Relaxed structures from a DFT study of the etch step *WO + *F → WOF(g) (the W is an adatom, and takes F from the terrace) on W(110) with 3.5 F per nm² on its terrace

They can include metastable forms and reference structures, such as a clean host or a free molecule. Learned potentials proposed many of the starting structures, and made any amorphous part.

A slab (F4OW65), relaxed in r2SCAN+rVV10 with the first 32 atoms held:
70
Lattice="10.9511 0 0 -3.6504 10.3248 0 0 0 22.5" pbc="T T F"
W 0.913 1.291 6
W 3.65 1.291 6
W 6.388 1.291 6
W 9.126 1.291 6
W 0 3.872 6
W 2.738 3.872 6
W 5.475 3.872 6
W 8.213 3.872 6
W -0.913 6.453 6
W 1.825 6.453 6
W 4.563 6.453 6
W 7.301 6.453 6
W -1.825 9.034 6
W 0.913 9.034 6
W 3.65 9.034 6
W 6.388 9.034 6
W 0 0 8.235
W 2.738 0 8.235
W 5.476 0 8.235
W 8.213 0 8.235
W -0.913 2.581 8.235
W 1.825 2.581 8.235
W 4.563 2.581 8.235
W 7.301 2.581 8.235
W -1.825 5.162 8.235
W 0.913 5.162 8.235
W 3.65 5.162 8.235
W 6.388 5.162 8.235
W -2.738 7.744 8.235
W 0 7.744 8.235
W 2.738 7.744 8.235
W 5.475 7.744 8.235
W -0.028 3.859 10.429
W 3.671 9.053 10.439
W 0.919 1.283 10.497
W 3.647 1.29 10.506
W 6.376 1.301 10.474
W 9.125 1.288 10.455
W 2.727 3.873 10.505
W 5.445 3.874 10.492
W 8.202 3.881 10.476
W -0.909 6.444 10.473
W 1.842 6.446 10.453
W 7.305 6.45 10.506
W 4.568 6.466 10.483
W -1.812 9.033 10.496
W 0.926 9.043 10.464
W 6.397 9.034 10.499
W 7.276 2.523 12.595
W -0.91 2.595 12.591
W 0.868 5.163 12.638
W -2.697 7.717 12.64
W 2.758 7.772 12.646
W 1.77 10.318 12.639
W 4.591 10.311 12.607
W -0.028 0.11 12.668
W 4.571 2.53 12.705
W 1.796 2.664 12.651
W 6.349 5.119 12.662
W 9.114 5.118 12.7
W 0 7.739 12.666
W 5.486 7.793 12.681
W -0.891 10.214 12.686
W 3.712 5.212 12.806
F 3.092 2.486 14.275
F 7.691 5.222 14.291
F 6.933 7.76 14.267
F -2.29 10.315 14.271
W 1.897 6.386 14.579
O 3.382 5.334 14.781

A slab (F4OW65), relaxed in r2SCAN+rVV10 with the first 32 atoms held:
70
Lattice="10.9511 0 0 -3.6504 10.3248 0 0 0 22.5" pbc="T T F"
W 0.913 1.291 6
W 3.65 1.291 6
W 6.388 1.291 6
W 9.126 1.291 6
W 0 3.872 6
W 2.738 3.872 6
W 5.475 3.872 6
W 8.213 3.872 6
W -0.913 6.453 6
W 1.825 6.453 6
W 4.563 6.453 6
W 7.301 6.453 6
W -1.825 9.034 6
W 0.913 9.034 6
W 3.65 9.034 6
W 6.388 9.034 6
W 0 0 8.235
W 2.738 0 8.235
W 5.476 0 8.235
W 8.213 0 8.235
W -0.913 2.581 8.235
W 1.825 2.581 8.235
W 4.563 2.581 8.235
W 7.301 2.581 8.235
W -1.825 5.162 8.235
W 0.913 5.162 8.235
W 3.65 5.162 8.235
W 6.388 5.162 8.235
W -2.738 7.744 8.235
W 0 7.744 8.235
W 2.738 7.744 8.235
W 5.475 7.744 8.235
W -0.028 3.848 10.438
W 3.669 9.057 10.44
W 0.907 1.284 10.501
W 3.648 1.287 10.505
W 6.373 1.303 10.479
W 9.122 1.29 10.468
W 2.735 3.869 10.488
W 5.452 3.884 10.482
W 8.214 3.871 10.475
W -0.913 6.453 10.463
W 1.84 6.45 10.45
W 4.557 6.475 10.473
W 7.309 6.453 10.484
W -1.823 9.026 10.518
W 0.921 9.043 10.467
W 6.403 9.032 10.514
W 8.214 0.002 12.601
W 7.22 2.562 12.602
W 1.792 2.68 12.638
W 6.364 5.115 12.595
W 0.916 5.184 12.602
W 2.755 7.787 12.645
W 1.769 10.309 12.643
W 10.901 0.133 12.685
W 4.563 2.54 12.71
W -0.844 2.582 12.667
W 9.07 5.157 12.68
W 8.246 7.597 12.694
W -0.001 7.735 12.675
W 5.473 7.776 12.675
W -0.901 10.21 12.696
W 3.698 5.211 12.797
F 3.092 2.433 14.263
F 9.387 3.726 14.27
F 6.929 7.953 14.27
F -2.315 10.249 14.262
W 1.9 6.396 14.571
O 3.383 5.339 14.775

A slab (F4OW65), relaxed in r2SCAN+rVV10 with the first 32 atoms held:
70
Lattice="10.9511 0 0 -3.6504 10.3248 0 0 0 22.5" pbc="T T F"
W 0.913 1.291 6
W 3.65 1.291 6
W 6.388 1.291 6
W 9.126 1.291 6
W 0 3.872 6
W 2.738 3.872 6
W 5.475 3.872 6
W 8.213 3.872 6
W -0.913 6.453 6
W 1.825 6.453 6
W 4.563 6.453 6
W 7.301 6.453 6
W -1.825 9.034 6
W 0.913 9.034 6
W 3.65 9.034 6
W 6.388 9.034 6
W 0 0 8.235
W 2.738 0 8.235
W 5.476 0 8.235
W 8.213 0 8.235
W -0.913 2.581 8.235
W 1.825 2.581 8.235
W 4.563 2.581 8.235
W 7.301 2.581 8.235
W -1.825 5.162 8.235
W 0.913 5.162 8.235
W 3.65 5.162 8.235
W 6.388 5.162 8.235
W -2.738 7.744 8.235
W 0 7.744 8.235
W 2.738 7.744 8.235
W 5.475 7.744 8.235
W 3.627 1.28 10.43
W 7.332 6.456 10.431
W 3.646 9.034 10.447
W 0.9 1.292 10.505
W 6.377 1.288 10.465
W 9.125 1.28 10.471
W -0.003 3.873 10.522
W 2.732 3.873 10.496
W 5.462 3.883 10.455
W 8.228 3.876 10.486
W -0.903 6.454 10.5
W 1.834 6.451 10.482
W 4.578 6.457 10.464
W -1.823 9.032 10.526
W 0.905 9.031 10.48
W 6.398 9.036 10.485
W 5.554 0.012 12.605
W 2.776 0.089 12.649
W 4.534 2.565 12.641
W 6.432 5.149 12.643
W 5.427 7.735 12.579
W 2.736 7.788 12.617
W 4.574 10.305 12.627
W 7.223 2.548 12.663
W 9.967 2.484 12.695
W 1.871 2.556 12.673
W 9.089 5.159 12.689
W 0.943 5.251 12.672
W 8.174 7.644 12.653
W 0.074 7.749 12.687
W 7.236 10.323 12.693
W 3.704 5.226 12.816
F 1.308 3.864 14.232
F -3.1 8.989 14.241
F -0.549 9.07 14.238
F -1.245 3.873 14.26
W 5.396 3.901 14.58
O 3.938 4.996 14.786

A slab (F3W64), relaxed in r2SCAN+rVV10 with the first 32 atoms held:
67
Lattice="10.9511 0 0 -3.6504 10.3248 0 0 0 22.5" pbc="T T F"
W 0.913 1.291 6
W 3.65 1.291 6
W 6.388 1.291 6
W 9.126 1.291 6
W 0 3.872 6
W 2.738 3.872 6
W 5.475 3.872 6
W 8.213 3.872 6
W -0.913 6.453 6
W 1.825 6.453 6
W 4.563 6.453 6
W 7.301 6.453 6
W -1.825 9.034 6
W 0.913 9.034 6
W 3.65 9.034 6
W 6.388 9.034 6
W 0 0 8.235
W 2.738 0 8.235
W 5.476 0 8.235
W 8.213 0 8.235
W -0.913 2.581 8.235
W 1.825 2.581 8.235
W 4.563 2.581 8.235
W 7.301 2.581 8.235
W -1.825 5.162 8.235
W 0.913 5.162 8.235
W 3.65 5.162 8.235
W 6.388 5.162 8.235
W -2.738 7.744 8.235
W 0 7.744 8.235
W 2.738 7.744 8.235
W 5.475 7.744 8.235
W 0.924 1.284 10.497
W 3.642 1.306 10.466
W 6.39 1.292 10.472
W 9.14 1.287 10.477
W 0.008 3.871 10.493
W 2.727 3.879 10.491
W 5.477 3.869 10.465
W 8.215 3.87 10.465
W 7.302 6.441 10.465
W -0.911 6.454 10.49
W 1.808 6.461 10.476
W 4.559 6.45 10.474
W -1.823 9.032 10.52
W 0.9 9.035 10.486
W 3.65 9.035 10.456
W 6.398 9.034 10.485
W 5.533 0.036 12.599
W 10.002 2.533 12.608
W 4.568 2.614 12.624
W 7.297 2.589 12.632
W 6.399 5.144 12.63
W 3.696 5.191 12.608
W 9.102 5.151 12.624
W 5.42 7.723 12.602
W 2.721 7.777 12.627
W 4.577 10.288 12.632
W 2.782 0.091 12.672
W 1.883 2.577 12.689
W 0.863 5.185 12.7
W 0.052 7.722 12.693
W 8.154 7.668 12.679
W 7.25 10.307 12.688
F -0.538 9.049 14.243
F 1.342 3.865 14.294
F -3.106 9.009 14.271

A slab (F4OW65), relaxed in r2SCAN+rVV10 with the first 32 atoms held:
70
Lattice="10.9511 0 0 -3.6504 10.3248 0 0 0 22.5" pbc="T T F"
W 0.913 1.291 6
W 3.65 1.291 6
W 6.388 1.291 6
W 9.126 1.291 6
W 0 3.872 6
W 2.738 3.872 6
W 5.475 3.872 6
W 8.213 3.872 6
W -0.913 6.453 6
W 1.825 6.453 6
W 4.563 6.453 6
W 7.301 6.453 6
W -1.825 9.034 6
W 0.913 9.034 6
W 3.65 9.034 6
W 6.388 9.034 6
W 0 0 8.235
W 2.738 0 8.235
W 5.476 0 8.235
W 8.213 0 8.235
W -0.913 2.581 8.235
W 1.825 2.581 8.235
W 4.563 2.581 8.235
W 7.301 2.581 8.235
W -1.825 5.162 8.235
W 0.913 5.162 8.235
W 3.65 5.162 8.235
W 6.388 5.162 8.235
W -2.738 7.744 8.235
W 0 7.744 8.235
W 2.738 7.744 8.235
W 5.475 7.744 8.235
W 2.711 3.859 10.445
W 6.397 9.062 10.429
W 0.914 1.294 10.465
W 3.66 1.283 10.481
W 6.389 1.286 10.5
W 9.123 1.299 10.499
W -0.007 3.875 10.509
W 5.467 3.867 10.471
W 8.194 3.887 10.521
W -0.908 6.446 10.484
W 1.836 6.443 10.481
W 4.582 6.441 10.459
W 7.296 6.457 10.467
W -1.824 9.035 10.464
W 0.912 9.035 10.481
W 3.654 9.035 10.494
W 2.75 0.012 12.629
W 1.807 2.571 12.612
W 4.587 2.586 12.617
W 2.716 7.688 12.647
W -2.721 7.758 12.598
W 0.029 7.792 12.608
W 5.468 7.758 12.648
W 7.27 10.314 12.605
W 5.465 0.004 12.709
W 10.06 2.474 12.672
W 7.277 2.653 12.675
W 3.629 5.139 12.65
W 0.914 5.154 12.707
W -1.81 5.289 12.673
W 4.562 10.237 12.661
W 6.438 5.154 12.835
F 6.919 0.194 14.282
F 8.677 2.653 14.255
F -0.532 4.969 14.291
W 4.662 6.37 14.671
O 6.17 5.348 14.812
F 3.505 7.186 15.899

A slab (F4OW65), relaxed in r2SCAN+rVV10 with the first 32 atoms held:
70
Lattice="10.9511 0 0 -3.6504 10.3248 0 0 0 22.5" pbc="T T F"
W 0.913 1.291 6
W 3.65 1.291 6
W 6.388 1.291 6
W 9.126 1.291 6
W 0 3.872 6
W 2.738 3.872 6
W 5.475 3.872 6
W 8.213 3.872 6
W -0.913 6.453 6
W 1.825 6.453 6
W 4.563 6.453 6
W 7.301 6.453 6
W -1.825 9.034 6
W 0.913 9.034 6
W 3.65 9.034 6
W 6.388 9.034 6
W 0 0 8.235
W 2.738 0 8.235
W 5.476 0 8.235
W 8.213 0 8.235
W -0.913 2.581 8.235
W 1.825 2.581 8.235
W 4.563 2.581 8.235
W 7.301 2.581 8.235
W -1.825 5.162 8.235
W 0.913 5.162 8.235
W 3.65 5.162 8.235
W 6.388 5.162 8.235
W -2.738 7.744 8.235
W 0 7.744 8.235
W 2.738 7.744 8.235
W 5.475 7.744 8.235
W 2.709 3.851 10.433
W 4.575 6.443 10.449
W 6.403 9.069 10.419
W 0.915 1.293 10.465
W 3.662 1.279 10.479
W 6.391 1.288 10.505
W 9.12 1.302 10.501
W -0.01 3.875 10.508
W 5.468 3.866 10.47
W 8.19 3.891 10.528
W -0.909 6.445 10.485
W 1.836 6.442 10.485
W 7.296 6.455 10.467
W -1.821 9.034 10.461
W 0.922 9.03 10.493
W 3.651 9.032 10.502
W 2.753 0.01 12.632
W 1.808 2.569 12.606
W 4.593 2.582 12.621
W 3.625 5.124 12.606
W -2.714 7.756 12.602
W 0.013 7.792 12.612
W 5.49 7.772 12.597
W 7.275 10.316 12.6
W 5.465 0.023 12.717
W 10.059 2.475 12.678
W 7.272 2.669 12.682
W 0.909 5.138 12.692
W -1.822 5.288 12.682
W 2.695 7.702 12.718
W 4.565 10.238 12.664
W 6.425 5.163 12.885
F 6.928 0.165 14.293
F 8.672 2.61 14.263
F -0.527 4.967 14.294
W 4.577 6.447 14.554
O 6.086 5.413 14.838
F 3.013 7.562 15.032

A slab (F4OW65), relaxed in r2SCAN+rVV10 with the first 32 atoms held:
70
Lattice="10.9511 0 0 -3.6504 10.3248 0 0 0 22.5" pbc="T T F"
W 0.913 1.291 6
W 3.65 1.291 6
W 6.388 1.291 6
W 9.126 1.291 6
W 0 3.872 6
W 2.738 3.872 6
W 5.475 3.872 6
W 8.213 3.872 6
W -0.913 6.453 6
W 1.825 6.453 6
W 4.563 6.453 6
W 7.301 6.453 6
W -1.825 9.034 6
W 0.913 9.034 6
W 3.65 9.034 6
W 6.388 9.034 6
W 0 0 8.235
W 2.738 0 8.235
W 5.476 0 8.235
W 8.213 0 8.235
W -0.913 2.581 8.235
W 1.825 2.581 8.235
W 4.563 2.581 8.235
W 7.301 2.581 8.235
W -1.825 5.162 8.235
W 0.913 5.162 8.235
W 3.65 5.162 8.235
W 6.388 5.162 8.235
W -2.738 7.744 8.235
W 0 7.744 8.235
W 2.738 7.744 8.235
W 5.475 7.744 8.235
W 2.727 3.842 10.438
W 6.415 9.052 10.433
W 0.908 1.298 10.481
W 3.658 1.282 10.477
W 6.387 1.285 10.508
W 9.124 1.299 10.501
W -0.01 3.87 10.483
W 5.468 3.865 10.464
W 8.213 3.871 10.502
W 1.822 6.438 10.457
W -0.927 6.455 10.486
W 4.545 6.462 10.455
W 7.299 6.459 10.483
W -1.824 9.041 10.471
W 0.927 9.026 10.505
W 3.656 9.035 10.509
W 2.754 0.001 12.632
W 1.808 2.591 12.615
W 4.596 2.566 12.639
W 3.643 5.131 12.647
W 6.322 5.133 12.638
W 0.903 5.177 12.604
W 5.504 7.738 12.637
W 0.027 7.762 12.614
W 4.608 10.249 12.646
W 7.288 10.301 12.606
W 5.443 0.041 12.712
W -0.893 2.576 12.699
W 7.274 2.688 12.67
W -1.776 5.226 12.676
W 8.191 7.775 12.699
W 2.667 7.68 12.83
F 6.931 0.081 14.25
F 8.616 2.569 14.281
F 8.627 6.457 14.307
W 4.486 6.533 14.658
O 2.984 7.586 14.782
F 5.645 5.752 15.903
